Relaxed crystal structures

TmTe3 (Cmcm), relaxed in PBE:
{"group": "Cmcm", "cell": {"a": 4.253, "b": 26.766, "c": 4.397}, "sites": [["Tm", "4c", 0, 0.1739, 0.25], ["Te", "4c", 0, 0.2919, 0.25], ["Te", "4c", 0, 0.5811, 0.25], ["Te", "4c", 0, 0.9182, 0.25]]}

HgTe (F-43m), relaxed in PBE:
{"group": "F-43m", "cell": {"a": 6.651}, "sites": [["Hg", "4a", 0, 0, 0], ["Te", "4c", 0.25, 0.25, 0.25]]}

WTe2 (Pnma), relaxed in PBE:
{"group": "Pnma", "cell": {"a": 6.325, "b": 3.503, "c": 15.905}, "sites": [["W", "4c", 0.1779, 0.25, 0.0065], ["Te", "4c", 0.0724, 0.25, 0.4074], ["Te", "4c", 0.4203, 0.25, 0.6317]]}

ZrTe5 (Cmcm), relaxed in PBE:
{"group": "Cmcm", "cell": {"a": 4.051, "b": 16, "c": 13.804}, "sites": [["Zr", "4c", 0, 0.3132, 0.25], ["Te", "4c", 0, 0.6737, 0.25], ["Te", "8f", 0, 0.918, 0.1496], ["Te", "8f", 0, 0.2142, 0.4337]]}

HgCdTe2 (P-4m2), relaxed in PBE:
{"group": "P-4m2", "cell": {"a": 4.694, "c": 6.628}, "sites": [["Cd", "1a", 0, 0, 0], ["Hg", "1c", 0.5, 0.5, 0.5], ["Te", "2g", 0, 0.5, 0.2484]]}

SnTe (Fm-3m), relaxed in PBE:
{"group": "Fm-3m", "cell": {"a": 6.409}, "sites": [["Sn", "4a", 0, 0, 0], ["Te", "4b", 0.5, 0.5, 0.5]]}

HgZnTe2 (P-4m2), relaxed in PBE:
{"group": "P-4m2", "cell": {"a": 4.519, "c": 6.453}, "sites": [["Zn", "1a", 0, 0, 0], ["Hg", "1c", 0.5, 0.5, 0.5], ["Te", "2g", 0, 0.5, 0.2285]]}

NaAuTe (P63/mmc), relaxed in PBE:
{"group": "P6_3/mmc", "cell": {"a": 4.703, "c": 8.705}, "sites": [["Na", "2a", 0, 0, 0], ["Au", "2c", "1/3", "2/3", 0.25], ["Te", "2d", "1/3", "2/3", 0.75]]}

HgZnTe2 (Pmc21), relaxed in PBE:
{"group": "Pmc2_1", "cell": {"a": 4.509, "b": 7.849, "c": 7.447}, "sites": [["Zn", "2a", 0, 0.338, 0], ["Hg", "2b", 0.5, 0.8298, 0.0066], ["Te", "2a", 0, 0.3481, 0.3612], ["Te", "2b", 0.5, 0.8208, 0.3914]]}

InSbTe2 (R-3m), relaxed in PBE:
{"group": "R-3m", "cell": {"a": 4.499, "c": 22.589}, "sites": [["In", "3a", 0, 0, 0], ["Sb", "3b", 0, 0, 0.5], ["Te", "6c", 0, 0, 0.2443]]}
